Relaxed structures from a DFT study of interstitial Mo in Si (Fd-3m)

They can include metastable forms and reference structures, such as a clean host or a free molecule. Learned potentials proposed many of the starting structures, and made any amorphous part.

A periodic cell (MoSi256, charge +1, net moment 1 μB), relaxed in HSE06:
257
Lattice="-10.8781 10.8781 10.8781 10.8781 -10.8781 10.8781 10.8781 10.8781 -10.8781" pbc="T T T"
Si 8.155 10.904 -8.133
Si 9.503 6.789 -6.784
Si 6.81 9.51 -6.794
Si 8.151 8.149 -5.432
Si 9.515 4.074 -4.076
Si 14.955 4.079 -4.081
Si 6.792 6.792 -4.073
Si 12.223 6.785 -4.063
Si 4.079 9.517 -4.08
Si 9.512 9.51 -4.091
Si 6.777 12.223 -4.058
Si 5.438 2.722 -2.719
Si 10.878 2.718 -2.718
Si 8.158 5.437 -2.717
Si 13.599 5.433 -2.713
Si 5.437 8.159 -2.718
Si 10.874 8.162 -2.717
Si 2.719 10.878 -2.72
Si 8.163 10.875 -2.718
Si 5.426 13.6 -2.707
Si 9.518 1.358 -1.359
Si 14.956 1.364 -1.358
Si 6.799 4.078 -1.357
Si 12.235 4.077 -1.357
Si 4.077 6.8 -1.358
Si 9.514 6.8 -1.358
Si 1.359 9.518 -1.36
Si 6.799 9.517 -1.36
Si 4.072 12.235 -1.353
Si 10.878 -0.001 0
Si 16.314 0.003 0.004
Si 8.159 2.719 0.001
Si 13.595 2.72 0.002
Si 2.744 2.768 -0.025
Si -0.004 5.442 0.004
Si 5.445 5.446 -0.002
Si 10.877 5.441 -0.001
Si 2.718 8.159 0.001
Si 8.158 8.161 0.002
Si 0 10.878 0
Si 5.439 10.878 0
Si 2.714 13.598 0.005
Si 0.001 16.312 -0.002
Si 1.423 1.365 1.296
Si 1.379 17.666 1.34
Si 9.519 -1.357 1.362
Si 14.956 -1.358 1.361
Si 6.8 1.359 1.361
Si 12.236 1.359 1.36
Si 17.688 1.366 1.352
Si 4.092 4.095 1.374
Si 9.518 4.08 1.359
Si 14.957 4.079 1.358
Si 1.358 6.8 1.361
Si 6.8 6.802 1.363
Si 12.237 6.799 1.359
Si -1.36 9.52 1.36
Si 4.079 9.518 1.36
Si 9.519 9.518 1.361
Si 1.357 12.237 1.362
Si 6.8 12.236 1.359
Si -1.359 14.955 1.361
Si 4.082 14.953 1.359
Si 10.878 -2.72 2.719
Si 16.314 -2.716 2.723
Mo -0.001 0.001 2.72
Si 2.783 -0.003 2.717
Si 8.161 0.002 2.722
Si 13.595 0 2.719
Si -0.026 2.724 2.745
Si 5.446 2.721 2.722
Si 10.877 2.72 2.719
Si 16.316 2.714 2.716
Si -2.715 5.44 2.716
Si 2.715 5.442 2.723
Si 8.16 5.441 2.719
Si 13.597 5.439 2.719
Si 0 8.161 2.719
Si 5.437 8.158 2.721
Si 10.878 8.158 2.719
Si -2.72 10.879 2.718
Si 2.719 10.878 2.719
Si 8.158 10.877 2.72
Si -0.003 13.595 2.722
Si 5.44 13.595 2.719
Si -2.722 16.309 2.722
Si 2.721 16.312 2.718
Si 0.003 18.973 2.716
Si 9.518 -4.078 4.078
Si 14.955 -4.078 4.083
Si 1.424 -1.424 4.084
Si 6.8 -1.358 4.078
Si 12.236 -1.36 4.079
Si 4.088 1.375 4.094
Si 9.519 1.362 4.082
Si 14.956 1.358 4.077
Si 1.368 4.068 4.085
Si 6.803 4.083 4.082
Si 12.238 4.078 4.077
Si -1.358 6.8 4.077
Si 4.077 6.8 4.083
Si 9.519 6.8 4.079
Si -4.078 9.518 4.077
Si 1.359 9.52 4.079
Si 6.798 9.518 4.079
Si -1.363 12.237 4.082
Si 4.078 12.238 4.078
Si -4.083 14.953 4.082
Si 1.358 14.955 4.078
Si -1.446 1.447 4.165
Si 5.438 -5.438 5.441
Si 10.878 -5.437 5.437
Si 8.159 -2.719 5.438
Si 13.595 -2.718 5.439
Si -0.026 0.026 5.442
Si 5.446 0.003 5.441
Si 10.877 -0.001 5.439
Si 16.316 -0.003 5.434
Si 2.729 2.727 5.446
Si 8.16 2.722 5.442
Si 13.597 2.717 5.437
Si 0.003 5.44 5.434
Si 5.441 5.441 5.439
Si 10.878 5.437 5.437
Si -2.718 8.159 5.437
Si 2.717 8.161 5.439
Si 8.159 8.16 5.438
Si -5.438 10.878 5.437
Si 0.001 10.879 5.439
Si 5.437 10.878 5.437
Si -2.723 13.595 5.442
Si 2.718 13.597 5.438
Si -0.003 16.309 5.441
Si 2.744 -2.744 5.488
Si -2.791 2.789 5.51
Si 9.515 -6.795 6.794
Si 14.954 -6.801 6.798
Si 6.799 -4.077 6.797
Si 12.234 -4.076 6.797
Si 9.518 -1.36 6.799
Si 4.093 -1.345 6.815
Si 1.367 1.366 6.787
Si 6.803 1.362 6.802
Si 12.238 1.358 6.797
Si -1.346 4.1 6.82
Si 4.086 4.086 6.805
Si 9.521 4.081 6.801
Si 14.955 4.077 6.796
Si -4.077 6.801 6.796
Si 1.361 6.799 6.799
Si 6.8 6.801 6.799
Si 12.238 6.796 6.795
Si -6.796 9.518 6.794
Si -1.358 9.518 6.797
Si 4.076 9.521 6.797
Si 9.519 9.52 6.797
Si -4.082 12.235 6.801
Si 1.359 12.238 6.8
Si 6.795 12.241 6.794
Si 8.158 -5.437 8.156
Si 13.599 -5.433 8.153
Si 5.445 -2.721 8.165
Si 10.877 -2.72 8.16
Si 2.715 0.003 8.161
Si 8.16 0 8.16
Si 0.003 2.714 8.16
Si 5.441 2.719 8.161
Si 10.878 2.717 8.157
Si 2.719 5.44 8.16
Si 8.156 5.44 8.159
Si 13.596 5.436 8.155
Si -2.723 5.451 8.17
Si -5.436 8.16 8.155
Si 0 8.159 8.158
Si 5.432 8.157 8.153
Si 10.879 8.157 8.153
Si -2.718 10.878 8.157
Si 2.72 10.879 8.16
Si 8.157 10.881 8.151
Si 5.436 13.598 8.156
Si 9.503 -9.503 9.509
Si 6.792 -6.792 9.511
Si 12.223 -6.783 9.505
Si 4.077 -4.078 9.52
Si 9.514 -4.078 9.52
Si 1.358 -1.358 9.52
Si 6.8 -1.357 9.522
Si -1.358 1.358 9.519
Si 4.077 1.364 9.52
Si 9.519 1.36 9.519
Si -4.077 4.077 9.52
Si 1.361 4.079 9.518
Si 6.8 4.079 9.521
Si 12.238 4.075 9.515
Si -6.789 6.788 9.508
Si -1.358 6.806 9.525
Si 4.078 6.8 9.52
Si 9.525 6.797 9.517
Si -9.499 9.498 9.507
Si -4.076 9.518 9.515
Si 1.36 9.519 9.518
Si 6.783 9.533 9.505
Si -6.797 12.231 9.516
Si 8.151 -8.151 10.868
Si 5.437 -5.438 10.878
Si 2.718 -2.719 10.879
Si 8.158 -2.717 10.88
Si 0 0 10.881
Si 5.437 0.001 10.877
Si -2.718 2.717 10.879
Si 2.717 2.72 10.88
Si 8.159 2.719 10.879
Si -5.436 5.436 10.88
Si 0 5.439 10.878
Si 5.432 5.433 10.876
Si -8.146 8.145 10.865
Si 8.109 8.134 10.854
Si -2.72 8.163 10.883
Si 2.719 8.159 10.879
Si -5.434 10.877 10.876
Si 9.512 -6.81 12.229
Si 6.798 -4.079 12.236
Si 4.079 -1.359 12.237
Si 1.359 1.359 12.239
Si 6.798 1.36 12.238
Si -1.358 4.078 12.238
Si 4.075 4.077 12.241
Si -4.076 6.796 12.237
Si 1.36 6.799 12.238
Si -6.788 9.498 12.218
Si 9.513 9.454 12.173
Si 6.782 6.785 12.252
Si 5.439 -2.719 13.597
Si 2.719 -0.001 13.598
Si 0 2.72 13.598
Si 5.437 2.718 13.597
Si -2.718 5.437 13.597
Si 2.72 5.441 13.599
Si -5.434 8.157 13.597
Si 6.777 -6.778 14.943
Si 4.072 -4.072 14.955
Si 1.357 -1.357 14.956
Si -1.363 1.362 14.956
Si 4.078 1.358 14.957
Si -4.082 4.081 14.955
Si 1.359 4.08 14.958
Si -6.798 6.797 14.95
Si 5.427 -5.427 16.32
Si 2.714 -2.715 16.317
Si -0.003 0.002 16.315
Si -2.723 2.722 16.315
Si 2.718 2.719 16.316
Si 5.436 5.437 16.317
Si 1.358 1.359 17.675
Si 2.721 -0.001 19.031
Si -0.003 2.721 19.029
Si 0.002 -0.003 21.692

A periodic cell (MoSi256), relaxed in HSE06:
257
Lattice="-10.8781 10.8781 10.8781 10.8781 -10.8781 10.8781 10.8781 10.8781 -10.8781" pbc="T T T"
Si 9.51 6.806 -6.792
Si 6.805 9.511 -6.791
Si 5.437 5.437 -5.439
Si 10.872 5.439 -5.441
Si 8.151 8.152 -5.432
Si 9.517 4.078 -4.079
Si 14.955 4.079 -4.081
Si 6.794 6.794 -4.075
Si 12.227 6.79 -4.07
Si 4.077 9.517 -4.079
Si 9.51 9.511 -4.086
Si 6.789 12.228 -4.07
Si 10.876 2.719 -2.719
Si 16.315 2.72 -2.722
Si 8.158 5.437 -2.718
Si 13.597 5.436 -2.716
Si 5.437 8.158 -2.718
Si 10.872 8.16 -2.719
Si 2.718 10.877 -2.719
Si 8.16 10.873 -2.719
Si 5.435 13.597 -2.716
Si 2.72 16.315 -2.722
Si 9.517 1.359 -1.359
Si 14.956 1.361 -1.361
Si 6.799 4.078 -1.358
Si 12.236 4.077 -1.358
Si 4.077 6.799 -1.358
Si 9.517 6.798 -1.358
Si 1.358 9.518 -1.359
Si 6.798 9.517 -1.358
Si 4.077 12.236 -1.358
Si 1.361 14.956 -1.361
Si 10.878 0 0
Si 16.317 0.006 0.002
Si 2.748 2.749 -0.029
Si 8.156 2.718 0.002
Si 13.596 2.719 0
Si 5.442 5.443 0
Si 10.876 5.438 0.001
Si 2.717 8.157 0.002
Si 8.159 8.159 0.001
Si 0 10.878 0
Si 5.438 10.877 0.001
Si 2.719 13.597 0
Si 0.005 16.317 0.001
Si 1.405 1.405 1.314
Si 9.518 -1.359 1.36
Si 14.96 -1.358 1.361
Si 6.796 1.358 1.361
Si 12.238 1.359 1.36
Si 17.683 1.368 1.352
Si 4.088 4.088 1.37
Si 9.517 4.079 1.361
Si 14.956 4.08 1.359
Si 1.358 6.796 1.361
Si 6.801 6.801 1.362
Si 12.237 6.8 1.359
Si -1.36 9.518 1.36
Si 4.078 9.518 1.361
Si 9.519 9.519 1.36
Si 1.359 12.238 1.36
Si 6.799 12.237 1.359
Si -1.358 14.96 1.361
Si 4.08 14.956 1.359
Si 1.367 17.684 1.352
Si 10.878 -2.719 2.719
Si 16.317 -2.718 2.725
Mo 0 0 2.719
Si 2.746 0 2.719
Si 8.158 0 2.719
Si 13.598 0 2.719
Si 19.009 0.001 2.719
Si -0.001 2.747 2.72
Si 5.439 2.718 2.725
Si 10.878 2.719 2.719
Si 16.317 2.718 2.714
Si 2.717 5.44 2.725
Si 8.159 5.44 2.721
Si 13.597 5.44 2.718
Si 0 8.159 2.719
Si 5.439 8.16 2.721
Si 10.878 8.159 2.719
Si -2.719 10.878 2.719
Si 2.719 10.878 2.719
Si 8.159 10.878 2.719
Si 0 13.598 2.719
Si 5.44 13.597 2.718
Si -2.718 16.317 2.725
Si 2.717 16.317 2.714
Si 0 19.01 2.719
Si 9.517 -4.078 4.078
Si 14.956 -4.08 4.08
Si 1.405 -1.405 4.125
Si 6.796 -1.358 4.077
Si 12.238 -1.359 4.079
Si -1.406 1.406 4.125
Si 4.072 1.368 4.087
Si 9.518 1.359 4.079
Si 14.96 1.358 4.077
Si 1.367 4.073 4.087
Si 6.8 4.08 4.08
Si 12.238 4.079 4.078
Si -1.358 6.796 4.077
Si 4.08 6.801 4.08
Si 9.519 6.8 4.08
Si -4.079 9.518 4.078
Si 1.359 9.518 4.079
Si 6.799 9.52 4.08
Si -1.36 12.238 4.079
Si 4.078 12.239 4.078
Si -4.08 14.956 4.08
Si 1.358 14.961 4.077
Si 10.876 -5.438 5.438
Si 8.156 -2.717 5.437
Si 13.596 -2.719 5.439
Si 5.439 0.006 5.437
Si 10.878 0 5.438
Si 16.317 -0.005 5.437
Si 2.726 2.727 5.446
Si 8.159 2.719 5.439
Si 13.599 2.718 5.437
Si 0.005 5.439 5.437
Si 5.441 5.441 5.439
Si 10.879 5.438 5.438
Si -2.718 8.157 5.437
Si 2.719 8.16 5.439
Si 8.16 8.161 5.441
Si -5.439 10.877 5.438
Si 0 10.878 5.438
Si 5.438 10.88 5.438
Si -2.72 13.597 5.439
Si 2.717 13.6 5.437
Si 2.748 -2.748 5.468
Si 0 0 5.466
Si -2.749 2.748 5.468
Si 9.517 -6.798 6.797
Si 14.955 -6.8 6.799
Si 6.798 -4.077 6.797
Si 12.236 -4.077 6.797
Si 9.517 -1.359 6.798
Si 4.088 -1.35 6.808
Si 1.367 1.368 6.792
Si 6.8 1.361 6.8
Si 12.238 1.359 6.798
Si -1.35 4.088 6.808
Si 4.084 4.084 6.803
Si 9.52 4.077 6.797
Si 14.957 4.078 6.797
Si -4.078 6.799 6.797
Si 1.36 6.801 6.8
Si 6.8 6.801 6.799
Si 12.239 6.798 6.797
Si -6.798 9.517 6.797
Si -1.359 9.518 6.798
Si 4.077 9.52 6.797
Si 9.52 9.52 6.802
Si -4.078 12.236 6.797
Si 1.358 12.239 6.798
Si 6.798 12.239 6.797
Si 10.872 -8.16 8.158
Si 8.158 -5.437 8.156
Si 13.597 -5.435 8.155
Si 5.442 -2.719 8.162
Si 10.876 -2.719 8.158
Si 2.718 0.006 8.159
Si 8.159 0.001 8.159
Si 0.005 2.718 8.159
Si 5.441 2.72 8.16
Si 10.879 2.719 8.158
Si -2.719 5.443 8.162
Si 2.72 5.441 8.16
Si 8.159 5.436 8.155
Si -5.437 8.158 8.156
Si 0.001 8.16 8.159
Si 5.435 8.159 8.155
Si 10.883 8.161 8.158
Si -2.719 10.877 8.158
Si 2.718 10.88 8.158
Si 8.16 10.884 8.158
Si -5.436 13.597 8.155
Si 9.51 -9.51 9.525
Si 6.794 -6.794 9.513
Si 12.227 -6.79 9.509
Si 4.077 -4.077 9.518
Si 9.517 -4.078 9.517
Si 1.358 -1.358 9.515
Si 6.801 -1.358 9.52
Si -1.358 1.358 9.515
Si 4.08 1.361 9.52
Si 9.519 1.361 9.519
Si -4.078 4.078 9.518
Si 1.361 4.08 9.52
Si 6.8 4.079 9.52
Si -6.794 6.794 9.513
Si -1.358 6.801 9.52
Si 4.079 6.801 9.52
Si 9.528 6.79 9.509
Si -9.511 9.511 9.525
Si -4.078 9.517 9.517
Si 1.36 9.52 9.519
Si 6.79 9.529 9.51
Si -6.79 12.228 9.51
Si 8.129 8.13 10.85
Si 8.151 -8.152 10.871
Si 5.437 -5.437 10.878
Si 10.872 -5.439 10.88
Si 2.717 -2.717 10.876
Si 8.159 -2.718 10.879
Si 0 0 10.878
Si 5.44 0.002 10.879
Si -2.718 2.718 10.876
Si 2.719 2.719 10.879
Si 8.16 2.722 10.88
Si -5.437 5.437 10.878
Si 0.001 5.44 10.879
Si 5.435 5.435 10.878
Si -8.152 8.152 10.871
Si -2.719 8.159 10.879
Si 2.721 8.161 10.88
Si -5.439 10.873 10.88
Si 9.51 -6.805 12.23
Si 6.798 -4.078 12.237
Si 4.078 -1.359 12.237
Si 1.359 1.359 12.238
Si 6.799 1.361 12.239
Si -1.359 4.079 12.237
Si 4.077 4.077 12.24
Si -4.078 6.798 12.237
Si 1.36 6.8 12.239
Si 6.789 6.79 12.248
Si -6.806 9.511 12.23
Si 9.472 9.473 12.192
Si 8.16 -5.439 13.592
Si 5.438 -2.719 13.596
Si 2.719 0 13.598
Si 0 2.719 13.598
Si 5.438 2.719 13.599
Si -2.719 5.438 13.596
Si 2.718 5.438 13.599
Si -5.439 8.161 13.592
Si 6.79 -6.79 14.947
Si -6.791 6.79 14.947
Si 4.077 -4.077 14.956
Si 1.359 -1.359 14.957
Si -1.36 1.359 14.957
Si 4.078 1.359 14.958
Si -4.078 4.077 14.956
Si 1.358 4.079 14.958
Si 5.435 -5.435 16.317
Si 2.719 -2.719 16.316
Si 0 0 16.317
Si -2.72 2.719 16.316
Si 2.717 2.718 16.319
Si -5.436 5.436 16.317
Si 1.358 1.358 17.68
Si 2.717 -0.005 19.036
Si -0.001 0 21.729

A periodic cell (MoSi256, charge +1, net moment 1 μB), relaxed in DD-r2SCAN (8.5% exact exchange):
257
Lattice="-10.8755 10.8755 10.8755 10.8755 -10.8755 10.8755 10.8755 10.8755 -10.8755" pbc="T T T"
Si 8.148 10.9 -8.132
Si 9.5 6.787 -6.782
Si 6.807 9.507 -6.791
Si 8.148 8.146 -5.43
Si 9.513 4.073 -4.075
Si 6.79 6.789 -4.072
Si 12.22 6.783 -4.063
Si 4.077 9.514 -4.078
Si 9.509 9.507 -4.089
Si 6.776 12.22 -4.058
Si 5.436 2.721 -2.718
Si 10.875 2.716 -2.717
Si 8.156 5.435 -2.717
Si 13.595 5.431 -2.712
Si 5.436 8.156 -2.718
Si 10.872 8.16 -2.716
Si 2.718 10.875 -2.719
Si 8.16 10.872 -2.717
Si 5.426 13.597 -2.708
Si 9.515 1.358 -1.359
Si 14.951 1.363 -1.358
Si 6.797 4.076 -1.357
Si 12.231 4.076 -1.356
Si 4.076 6.798 -1.358
Si 9.511 6.798 -1.358
Si 1.358 9.515 -1.36
Si 6.796 9.514 -1.359
Si 4.071 12.232 -1.353
Si 10.875 -0.001 0
Si 16.309 0.003 0.003
Si 8.156 2.718 0.001
Si 13.591 2.719 0.002
Si 2.742 2.765 -0.024
Si -0.004 5.441 0.003
Si 5.443 5.444 -0.002
Si 10.874 5.439 0
Si 2.717 8.157 0.001
Si 8.156 8.158 0.002
Si 0 10.875 0
Si 5.437 10.875 0
Si 2.714 13.594 0.004
Si 0.001 16.307 -0.002
Si 1.421 1.365 1.297
Si 1.378 17.661 1.34
Si 9.517 -1.357 1.362
Si 14.952 -1.358 1.361
Si 6.798 1.358 1.361
Si 12.233 1.358 1.359
Si 17.682 1.365 1.351
Si 4.091 4.093 1.373
Si 9.515 4.079 1.359
Si 14.953 4.078 1.357
Si 1.357 6.798 1.361
Si 6.798 6.8 1.362
Si 12.234 6.797 1.359
Si -1.36 9.517 1.359
Si 4.078 9.515 1.36
Si 9.516 9.516 1.361
Si 1.356 12.233 1.362
Si 6.798 12.232 1.359
Si 4.081 14.949 1.359
Si -1.359 14.952 1.361
Si 10.875 -2.719 2.718
Si 16.309 -2.716 2.722
Mo -0.004 0.003 2.722
Si 2.782 -0.003 2.716
Si 8.158 0.002 2.721
Si 13.591 -0.001 2.719
Si -0.025 2.726 2.743
Si 5.445 2.721 2.721
Si 10.874 2.718 2.718
Si 16.311 2.714 2.716
Si -2.715 5.439 2.716
Si 2.715 5.441 2.722
Si 8.158 5.439 2.719
Si 13.593 5.437 2.718
Si 0 8.159 2.719
Si 5.436 8.156 2.72
Si 10.876 8.156 2.719
Si -2.719 10.876 2.718
Si 2.718 10.875 2.718
Si 8.156 10.874 2.719
Si -0.003 13.592 2.721
Si 5.439 13.592 2.719
Si -2.722 16.305 2.721
Si 2.721 16.307 2.718
Si 0.002 18.968 2.716
Si 9.515 -4.078 4.077
Si 14.951 -4.078 4.082
Si 1.422 -1.423 4.084
Si 6.798 -1.359 4.077
Si 12.233 -1.36 4.078
Si 4.087 1.374 4.093
Si 9.516 1.361 4.081
Si 14.952 1.357 4.076
Si 1.368 4.068 4.084
Si 6.801 4.082 4.081
Si 12.234 4.076 4.076
Si -1.358 6.798 4.076
Si 4.076 6.799 4.082
Si 9.517 6.798 4.078
Si -4.078 9.515 4.076
Si 1.359 9.517 4.078
Si 6.796 9.516 4.079
Si -1.363 12.234 4.081
Si 4.077 12.235 4.077
Si -4.083 14.949 4.081
Si 1.357 14.952 4.077
Si -1.443 1.442 4.161
Si 5.437 -5.438 5.44
Si 10.875 -5.436 5.436
Si 8.156 -2.718 5.437
Si 13.591 -2.717 5.438
Si -0.025 0.024 5.444
Si 5.445 0.002 5.44
Si 10.874 -0.001 5.437
Si 16.311 -0.004 5.433
Si 2.729 2.726 5.445
Si 8.158 2.721 5.44
Si 13.593 2.716 5.435
Si 0.003 5.439 5.433
Si 5.439 5.44 5.438
Si 10.875 5.436 5.435
Si -2.717 8.157 5.435
Si 2.716 8.159 5.438
Si 8.157 8.157 5.437
Si -5.437 10.875 5.435
Si 0 10.876 5.437
Si 5.435 10.875 5.436
Si -2.722 13.592 5.44
Si 2.717 13.594 5.437
Si -0.003 16.305 5.44
Si 2.742 -2.743 5.485
Si -2.786 2.785 5.505
Si 9.513 -6.794 6.792
Si 6.797 -4.076 6.795
Si 12.231 -4.076 6.795
Si 9.515 -1.36 6.798
Si 4.091 -1.346 6.812
Si 1.367 1.365 6.787
Si 6.801 1.362 6.801
Si 12.234 1.357 6.796
Si -1.346 4.098 6.817
Si 4.085 4.085 6.804
Si 9.518 4.08 6.799
Si 14.951 4.075 6.794
Si -4.076 6.799 6.794
Si 1.361 6.797 6.797
Si 6.798 6.799 6.797
Si 12.235 6.793 6.793
Si -6.795 9.515 6.793
Si -1.358 9.515 6.796
Si 4.075 9.519 6.795
Si 9.517 9.517 6.795
Si -4.081 12.232 6.799
Si 1.359 12.235 6.798
Si 6.793 12.237 6.792
Si 4.075 14.953 6.795
Si 8.154 10.878 8.149
Si 8.156 -5.436 8.154
Si 13.595 -5.432 8.151
Si 5.443 -2.721 8.163
Si 10.874 -2.72 8.158
Si 2.715 0.003 8.16
Si 8.158 0 8.158
Si 0.003 2.714 8.158
Si 5.439 2.718 8.159
Si 10.875 2.716 8.155
Si -2.722 5.449 8.168
Si 2.718 5.439 8.158
Si 8.154 5.438 8.157
Si 13.592 5.434 8.153
Si -5.435 8.158 8.153
Si 0 8.157 8.156
Si 5.431 8.155 8.151
Si 10.876 8.154 8.151
Si -2.717 10.875 8.155
Si 2.718 10.876 8.158
Si 5.435 13.594 8.154
Si 9.5 -9.501 9.506
Si 6.79 -6.791 9.508
Si 12.22 -6.782 9.503
Si 4.076 -4.077 9.517
Si 9.511 -4.077 9.517
Si 1.357 -1.358 9.517
Si 6.798 -1.357 9.519
Si -1.358 1.357 9.517
Si 4.076 1.363 9.518
Si 9.517 1.359 9.517
Si -4.076 4.075 9.518
Si 1.361 4.078 9.517
Si 6.798 4.078 9.519
Si 12.235 4.074 9.513
Si -6.787 6.786 9.506
Si -1.357 6.803 9.523
Si 4.076 6.798 9.518
Si 9.523 6.795 9.514
Si -9.497 9.496 9.505
Si -4.075 9.515 9.513
Si 1.359 9.516 9.516
Si 6.781 9.53 9.503
Si -6.796 12.227 9.514
Si 8.148 -8.149 10.865
Si 5.436 -5.437 10.876
Si 2.717 -2.718 10.876
Si 8.156 -2.717 10.877
Si 0 -0.001 10.878
Si 5.436 0.001 10.875
Si -2.717 2.716 10.876
Si 2.716 2.719 10.878
Si 8.157 2.718 10.876
Si -5.435 5.434 10.877
Si 0 5.437 10.876
Si 5.431 5.431 10.874
Si -8.144 8.143 10.862
Si 8.109 8.132 10.852
Si -2.719 8.16 10.88
Si 2.718 8.157 10.876
Si -5.433 10.874 10.873
Si 9.509 -6.808 12.226
Si 6.796 -4.078 12.233
Si 4.078 -1.359 12.234
Si 1.359 1.358 12.236
Si 6.796 1.359 12.235
Si -1.358 4.076 12.235
Si 4.075 4.076 12.238
Si -4.075 6.793 12.234
Si 1.359 6.797 12.235
Si 6.781 6.783 12.249
Si -6.787 9.496 12.215
Si 9.509 9.453 12.172
Si 5.437 -2.719 13.594
Si 2.718 -0.001 13.594
Si 0 2.718 13.595
Si 5.435 2.716 13.594
Si -2.717 5.436 13.594
Si 2.718 5.439 13.595
Si -5.433 8.154 13.593
Si 6.777 -6.778 14.94
Si -6.796 6.795 14.947
Si 4.071 -4.072 14.951
Si 1.356 -1.357 14.953
Si -1.362 1.361 14.953
Si 4.077 1.358 14.954
Si -4.081 4.08 14.951
Si 1.359 4.079 14.954
Si 5.426 -5.427 16.316
Si 2.714 -2.715 16.313
Si -0.003 0.002 16.311
Si -2.722 2.721 16.311
Si 2.717 2.718 16.313
Si 5.435 5.435 16.313
Si 1.357 1.358 17.671
Si 4.075 4.076 17.672
Si 2.72 -0.002 19.026
Si -0.003 2.721 19.024
Si 0.002 -0.003 21.687
